Relaxed structures: P4bm Ba2TiSi2O8(100) on Pnma Cs2S(001)

1 cell of Ba2TiSi2O8(100) on 1 of Cs2S(001), with [001] along [010]; the film is strained by +3.8% and −0.8% in the plane and −0.6% along its normal. The learned potential PET-MAD placed the film on the substrate, for up to three pairs of terminations. DFT then relaxed up to 6 Å on each side of the interface, with the rest of the substrate held and the rest of the film rigid, and the same atoms of each slab alone.

The interface (10 Ba, 16 Cs, 40 O, 8 S, 10 Si and 5 Ti atoms), relaxed in r2SCAN+rVV10:
89
Lattice="5.354 0 0 0 8.469 0 0 0 56" pbc="T T F"
Cs 1.34 0.327 6.962
Cs 4.018 5.472 7.824
S 4.014 2.082 7.885
Cs 1.339 3.072 9.674
S 1.335 6.48 9.852
Cs 4.021 0.193 10.696
Cs 4.016 4.454 12.222
S 1.339 2.183 12.885
Cs 1.339 7.213 13.286
Cs 4.016 1.256 14.803
S 4.016 6.286 15.205
Cs 1.339 4.015 15.868
Cs 1.339 8.25 17.429
S 4.016 2.051 18.093
Cs 4.016 5.49 18.494
Cs 1.339 2.979 20.011
S 1.339 6.418 20.412
Cs 4.016 0.219 21.076
Cs 4.024 4.38 22.494
S 1.352 2.084 23.216
Cs 1.349 7.226 23.816
Cs 4.037 1.157 25.41
S 4.056 5.933 25.569
Cs 1.377 3.866 26.023
O 1.552 0.462 27.235
Ba 3.299 7.159 28.175
Si 0.787 1.039 28.499
O 4.545 0.946 28.556
O 1.262 2.611 28.855
O 1.36 0.126 29.846
Ti 0.799 4.043 29.949
O 1.366 5.901 29.899
O 4.491 4.035 30.254
Si 0.787 7.267 30.68
O 4.546 7.265 30.739
Ba 3.539 1.38 31.002
O 1.567 3.363 31.502
O 1.514 7.352 32.136
Ba 3.551 5.532 32.514
Si 0.919 2.811 32.912
O 4.69 2.795 32.954
O 1.675 1.426 33.282
O 1.572 3.91 33.94
Ti 1.07 8.145 33.938
O 4.716 8.146 33.936
O 1.666 6.396 34.599
Si 0.957 4.999 35.032
O 4.713 4.988 35.017
Ba 3.536 2.411 35.393
O 1.662 0.335 35.691
O 1.662 4.567 36.431
Ba 3.535 6.645 36.73
Si 0.956 0.763 37.091
O 4.712 0.753 37.107
O 1.666 2.159 37.525
Ti 1.071 3.909 38.185
O 4.717 3.911 38.184
O 1.571 8.142 38.181
O 1.676 5.658 38.843
Si 0.959 7.052 39.274
O 4.715 7.06 39.259
Ba 3.536 1.17 39.638
O 1.662 3.25 39.935
O 1.663 7.487 40.672
Ba 3.538 5.406 40.972
Si 0.959 2.82 41.335
O 4.715 2.827 41.351
O 1.675 1.426 41.767
O 1.572 3.91 42.426
Ti 1.07 8.145 42.423
O 4.716 8.146 42.422
O 1.666 6.396 43.085
O 4.7 5.007 43.403
Si 0.927 5.002 43.463
Ba 3.559 2.303 43.892
O 1.498 0.505 44.215
O 1.589 4.467 44.871
Ba 3.545 6.476 45.259
Si 0.808 0.583 45.696
O 4.563 0.6 45.666
O 4.536 3.792 46.141
O 1.418 1.931 46.493
Ti 0.836 3.808 46.457
O 1.383 7.685 46.462
O 1.282 5.252 47.549
O 4.5 6.837 47.639
Si 0.735 6.802 47.82
Ba 3.334 0.427 48.261
O 1.341 7.627 49.035

The slab of Pnma Cs2S(001) alone (16 Cs and 8 S atoms), relaxed in r2SCAN+rVV10:
24
Lattice="5.354 0 0 0 8.469 0 0 0 33.6" pbc="T T F"
Cs 1.34 0.327 7.112
S 4.014 2.082 8.035
Cs 4.018 5.472 7.974
Cs 1.339 3.072 9.824
S 1.335 6.48 10.002
Cs 4.021 0.193 10.846
Cs 4.016 4.454 12.372
S 1.339 2.183 13.035
Cs 1.339 7.213 13.437
Cs 4.016 1.256 14.953
S 4.016 6.286 15.355
Cs 1.339 4.015 16.018
Cs 1.339 8.25 17.579
S 4.016 2.051 18.243
Cs 4.016 5.49 18.644
Cs 1.339 2.979 20.161
S 1.339 6.418 20.562
Cs 4.016 0.219 21.226
Cs 4.012 4.438 22.74
S 1.335 2.242 23.59
Cs 1.335 7.306 23.784
Cs 4.011 1.234 25.555
S 4.012 6.302 25.566
Cs 1.334 4.527 26.427

The strained slab of P4bm Ba2TiSi2O8(100) alone (10 Ba, 40 O, 10 Si and 5 Ti atoms), relaxed in r2SCAN+rVV10:
65
Lattice="5.354 0 0 0 8.469 0 0 0 35.84" pbc="T T F"
O 1.377 0.179 7.076
Ba 3.324 7.334 7.859
Si 0.74 0.991 8.284
O 4.503 0.944 8.449
O 1.275 2.548 8.548
O 1.382 0.117 9.646
Ti 0.851 3.991 9.645
O 1.419 5.874 9.604
O 4.552 4.002 9.976
Si 0.809 7.216 10.406
O 4.562 7.198 10.429
Ba 3.556 1.32 10.837
O 1.597 3.326 11.228
O 1.502 7.287 11.883
Ba 3.57 5.488 12.223
Si 0.938 2.791 12.639
O 4.709 2.785 12.698
O 1.684 1.399 13.018
O 1.582 3.883 13.677
Ti 1.079 8.118 13.674
O 4.726 8.119 13.673
O 1.675 6.369 14.336
Si 0.966 4.972 14.768
O 4.722 4.961 14.753
Ba 3.545 2.384 15.13
O 1.671 0.308 15.427
O 1.672 4.54 16.168
Ba 3.545 6.617 16.467
Si 0.965 0.735 16.828
O 4.721 0.725 16.843
O 1.675 2.131 17.262
Ti 1.08 3.881 17.921
O 4.726 3.884 17.921
O 1.58 8.114 17.918
O 1.685 5.63 18.579
Si 0.968 7.024 19.01
O 4.725 7.032 18.995
Ba 3.545 1.143 19.375
O 1.671 3.223 19.672
O 1.672 7.459 20.409
Ba 3.547 5.378 20.709
Si 0.968 2.792 21.072
O 4.724 2.799 21.087
O 1.684 1.399 21.504
O 1.582 3.883 22.162
Ti 1.079 8.118 22.16
O 4.726 8.119 22.159
O 1.675 6.369 22.822
O 4.709 4.98 23.139
Si 0.936 4.974 23.2
Ba 3.568 2.276 23.629
O 1.507 0.478 23.951
O 1.598 4.439 24.608
Ba 3.554 6.449 24.996
Si 0.817 0.555 25.433
O 4.572 0.573 25.403
O 4.545 3.765 25.877
O 1.427 1.904 26.23
Ti 0.845 3.78 26.194
O 1.393 7.658 26.199
O 1.291 5.225 27.285
O 4.51 6.81 27.375
Si 0.744 6.774 27.557
Ba 3.343 0.399 27.997
O 1.35 7.6 28.771
